Relaxed structures from a DFT study of an O vacancy holding one H in amorphous In-Ga oxide (In:Ga = 3:1)

They can include metastable forms and reference structures, such as a clean host or a free molecule. Learned potentials proposed many of the starting structures, and made any amorphous part.

A periodic cell (Ga18HIn54O107, charge +1), relaxed in r2SCAN:
180
Lattice="13.2593 0 0 0 13.2593 0 0 0 13.2593" pbc="T T T"
In 4.608 10.319 0.138
O 1.509 7.663 0.151
O 1.957 2.296 0.346
Ga 5.345 4.549 0.333
In 3.942 1.375 0.464
In 3.404 7.005 0.546
In 8.487 10.654 0.491
O 0.157 13.179 0.546
O 0.129 4.66 0.75
O 7.212 4.106 0.83
O 5.346 6.293 0.823
In 11.623 11.385 0.846
Ga 1.877 4.05 0.923
O 11.424 6.886 0.852
Ga 1.469 11.864 1.106
O 10.124 4.562 1.204
O 8.681 6.782 1.196
In 6.769 7.693 1.224
O 10.214 9.809 1.309
O 2.997 13.038 1.343
O 5.759 0.565 1.354
O 4.758 3.123 1.389
O 11.617 2.014 1.48
O 0.137 10.544 1.528
O 8.662 1.157 1.757
In 6.866 2.277 2.006
Ga 8.393 5.056 2.057
O 4.56 10.597 2.126
O 7.676 11.501 2.146
In 12.026 5.223 2.327
In 10.312 8.044 2.37
In 12.832 0.638 2.473
O 2.541 4.628 2.538
O 3.248 7.435 2.61
In 10.137 2.512 2.828
In 5.764 12.189 2.757
O 11.189 12.498 2.794
O 6.224 8.455 3.016
O 1.16 12.428 3.031
Ga 2.717 0.183 3.139
O 8.372 3.531 3.156
O 0.248 6.469 3.195
In 8.944 12.76 3.158
Ga 2.041 6.237 3.338
O 2.479 1.927 3.542
In 4.025 3.335 3.503
O 10.717 6.347 3.608
In 4.178 9.055 3.568
In 0.119 10.414 3.647
O 11.636 3.72 3.713
O 7.678 5.925 3.732
O 11.674 9.034 3.785
O 6.035 2.442 3.893
O 4.249 12.991 4.035
O 8.832 8.314 4.215
O 2.016 9.586 4.179
O 5.071 4.936 4.331
O 9.872 1.072 4.377
O 7.008 12.877 4.373
O 12.635 1.101 4.485
Ga 7.013 7.618 4.477
In 6.975 4.146 4.866
In 12.421 7.039 4.881
Ga 11.307 12.963 4.866
Ga 12.575 2.901 5.047
In 10.131 9.716 5.023
O 9.571 11.716 4.975
O 2.444 6.17 5.136
O 4.693 10.364 5.127
In 9.332 6.156 5.245
O 12.536 11.562 5.218
O 1.069 3.316 5.295
O 5.213 7.717 5.271
Ga 4.277 6.146 5.426
In 5.858 1.106 5.524
Ga 2.296 1.989 5.639
O 4.124 2.375 5.673
In 3.522 11.941 5.718
O 2.048 0.198 5.88
O 8.828 4.089 5.927
Ga 1.755 9.116 5.932
O 0.018 8.583 5.976
In 9.501 2.021 6.19
O 12.935 5.442 6.211
In 7.733 11.978 6.175
O 7.554 6.8 6.286
O 10.832 7.034 6.379
O 11.445 2.929 6.516
O 7.698 0.824 6.709
In 1.586 4.842 6.71
O 1.958 10.881 6.743
O 11.22 0.147 6.762
O 6.426 3.282 6.84
In 5.209 9.319 6.847
O 7.245 10.028 6.796
In 0.432 12.508 6.775
O 5.153 12.777 6.821
O 4.059 5.383 7.094
O 3.072 8.479 7.058
O 10.37 9.794 7.066
O 2.365 2.911 7.5
In 11.442 4.976 7.538
In 4.482 3.391 7.58
In 11.919 8.495 7.657
In 10.891 11.712 7.988
Ga 7.176 6.956 8.089
O 8.753 11.98 8.143
In 7.955 3.744 8.232
O 9.504 2.08 8.326
O 12.919 11.288 8.288
O 0.4 0.721 8.443
In 11.716 1.646 8.383
O 5.546 7.874 8.381
O 9.579 5.005 8.465
In 3.5 6.918 8.464
In 8.533 9.838 8.499
O 1.706 5.804 8.561
O 4.439 10.532 8.55
Ga 4.76 12.374 8.57
O 0.444 8.742 8.667
In 2.175 9.978 8.669
In 8.101 0.637 8.946
O 12.241 3.595 8.957
O 11.721 6.739 9.046
O 6.864 5.392 9.054
In 2.197 1.61 9.197
O 8.51 7.786 9.157
O 3.147 12.968 9.194
O 4.29 2.521 9.479
O 10.467 10.215 9.602
O 6.073 13.188 9.648
In 0.465 7.014 9.721
O 11.295 13.14 9.714
O 7.186 2.493 9.93
O 2.961 8.438 9.982
O 4.162 5.769 10.083
In 9.904 6.186 10.081
O 7.017 10.029 10.09
In 13.24 12.253 10.148
In 5.005 9.067 10.323
Ga 5.524 1.613 10.54
O 1.616 10.839 10.495
Ga 5.907 5.758 10.601
O 1.667 2.989 10.656
In 13.021 3.927 10.763
O 8.515 13.093 10.897
In 2.852 4.572 10.981
In 10.214 11.922 11.085
O 1.292 0.275 11.226
O 0.941 5.616 11.236
O 6.226 7.455 11.177
In 7.992 8.509 11.333
In 11.271 9.222 11.326
In 6.786 11.802 11.278
In 3.031 12.323 11.27
O 4.76 11.037 11.42
O 13.076 8.216 11.459
O 8.711 5.407 11.714
O 9.975 7.585 11.7
O 4.247 0.824 11.75
O 5.779 4.311 11.778
O 12.56 2.264 11.937
In 7.78 3.554 11.857
O 11.467 5.115 11.921
In 1.817 9.186 11.949
O 9.246 10.129 11.864
O 12.074 11.143 11.868
O 9.486 2.476 12.249
O 6.753 1.529 12.363
O 3.92 8.601 12.521
Ga 0.698 1.315 12.62
In 8.727 0.717 12.932
In 13.125 6.535 12.887
Ga 9.993 6.093 13.031
O 2.455 10.985 13.035
H 6.268 1.053 13.093
In 11.191 3.249 13.111
O 3.2 4.904 13.064
O 6.881 9.31 13.207
O 9.94 12.348 13.251

A periodic cell (Ga18HIn54O107, charge +1), relaxed in HSE06:
180
Lattice="13.2593 0 0 0 13.2593 0 0 0 13.2593" pbc="T T T"
O 1.512 7.655 0.11
In 4.532 10.361 0.13
O 1.987 2.321 0.326
Ga 5.372 4.565 0.341
In 3.956 1.385 0.457
In 8.46 10.668 0.477
O 0.166 13.213 0.547
In 3.401 7.023 0.563
O 7.22 4.102 0.841
O 0.169 4.697 0.786
O 5.342 6.306 0.831
O 11.427 6.895 0.841
In 11.582 11.348 0.847
Ga 1.9 4.063 0.934
Ga 1.449 11.894 1.098
O 10.142 4.566 1.203
O 8.689 6.763 1.199
In 6.787 7.67 1.255
O 10.174 9.816 1.34
O 3.003 13.054 1.329
O 5.756 0.59 1.372
O 4.763 3.137 1.377
O 11.606 2.026 1.5
O 0.108 10.583 1.535
O 8.659 1.143 1.764
In 6.883 2.279 2.011
Ga 8.42 5.047 2.052
O 4.606 10.582 2.112
O 7.683 11.508 2.152
In 12.028 5.218 2.323
In 10.326 8.043 2.361
In 12.795 0.613 2.458
O 2.575 4.627 2.546
O 3.226 7.445 2.619
In 5.777 12.197 2.738
O 11.167 12.492 2.789
In 10.141 2.498 2.854
O 6.216 8.426 3.031
O 1.163 12.454 3.009
Ga 2.726 0.19 3.125
O 8.386 3.524 3.145
O 0.255 6.433 3.226
In 8.949 12.752 3.158
Ga 2.049 6.218 3.356
In 4.06 3.34 3.495
O 2.539 1.932 3.56
O 10.728 6.356 3.596
In 4.184 9.053 3.562
In 0.113 10.419 3.638
O 11.631 3.725 3.717
O 7.686 5.913 3.735
O 11.673 9.04 3.787
O 6.054 2.439 3.898
O 4.243 12.955 4.02
O 8.833 8.31 4.223
O 1.989 9.588 4.176
O 9.857 1.063 4.403
O 5.085 4.919 4.365
O 7.003 12.852 4.378
O 12.604 1.102 4.452
Ga 7.013 7.602 4.489
In 6.989 4.138 4.872
In 12.421 7.008 4.885
Ga 11.309 12.956 4.875
Ga 12.566 2.889 5.042
In 10.133 9.702 5.023
O 9.58 11.701 4.969
O 2.461 6.123 5.147
O 4.635 10.341 5.136
In 9.332 6.16 5.226
O 12.564 11.574 5.2
O 1.058 3.288 5.311
O 5.209 7.712 5.28
In 5.85 1.068 5.504
Ga 4.29 6.136 5.451
Ga 2.32 1.989 5.632
O 4.155 2.348 5.696
In 3.506 11.946 5.719
O 2.04 0.201 5.874
O 8.849 4.096 5.888
Ga 1.744 9.129 5.929
O 0.027 8.533 5.982
In 9.472 2.049 6.187
O 12.915 5.413 6.233
In 7.767 11.984 6.169
O 7.561 6.808 6.281
O 10.831 7.015 6.358
O 11.436 2.9 6.516
O 7.676 0.823 6.702
In 1.571 4.832 6.71
O 11.284 0.103 6.774
In 5.193 9.33 6.844
O 7.225 10.066 6.822
O 1.951 10.883 6.75
In 0.428 12.522 6.782
O 5.116 12.779 6.819
O 6.452 3.336 6.858
O 4.089 5.396 7.123
O 3.048 8.485 7.069
O 10.393 9.785 7.06
O 2.386 2.938 7.484
In 11.429 4.932 7.549
In 4.501 3.398 7.567
In 11.909 8.453 7.627
In 10.92 11.686 8.004
Ga 7.157 6.972 8.075
O 8.786 11.99 8.115
O 9.49 2.061 8.305
In 7.938 3.741 8.272
O 12.95 11.313 8.309
O 0.416 0.749 8.431
In 11.717 1.619 8.372
O 5.534 7.889 8.361
O 9.57 4.982 8.459
O 1.684 5.846 8.531
In 3.487 6.926 8.469
In 8.514 9.873 8.516
O 4.437 10.539 8.544
Ga 4.764 12.378 8.573
O 0.403 8.742 8.677
In 2.144 9.963 8.667
In 8.106 0.62 8.946
O 12.204 3.563 8.977
O 11.686 6.724 9.029
O 6.883 5.423 9.073
O 8.492 7.814 9.129
In 2.211 1.632 9.17
O 3.16 12.991 9.201
O 4.314 2.482 9.431
O 10.448 10.229 9.6
In 0.418 7.007 9.705
O 11.316 13.129 9.72
O 6.086 13.176 9.654
O 7.19 2.494 9.938
In 9.829 6.229 10.026
O 2.98 8.457 9.982
O 4.144 5.749 10.072
O 7.032 10.063 10.119
In 13.242 12.252 10.169
In 5.019 9.113 10.284
Ga 5.523 1.591 10.52
O 1.62 10.835 10.492
O 1.673 3.018 10.615
Ga 5.887 5.787 10.596
In 13.004 3.911 10.765
O 8.544 13.107 10.873
In 2.809 4.617 11.004
O 6.216 7.493 11.125
In 10.211 11.921 11.09
O 1.289 0.27 11.235
O 0.903 5.615 11.208
In 3.027 12.334 11.248
In 11.264 9.218 11.305
O 13.059 8.207 11.45
In 7.984 8.539 11.359
O 4.725 11.032 11.412
In 6.784 11.821 11.369
O 8.753 5.374 11.692
O 9.967 7.571 11.664
O 4.253 0.825 11.753
O 5.81 4.357 11.79
In 7.782 3.552 11.858
In 1.825 9.179 11.932
O 9.299 10.11 11.884
O 12.065 11.132 11.862
O 12.58 2.284 11.971
O 11.5 5.082 11.978
O 9.459 2.458 12.287
O 6.749 1.539 12.364
Ga 0.719 1.328 12.625
O 3.906 8.616 12.56
In 8.7 0.691 12.932
In 13.125 6.527 12.885
Ga 10.019 6.078 13.007
O 2.423 10.996 13.034
H 6.263 1.072 13.086
In 11.165 3.222 13.118
O 3.189 4.939 13.063
O 6.968 9.226 13.217
O 9.948 12.354 13.246
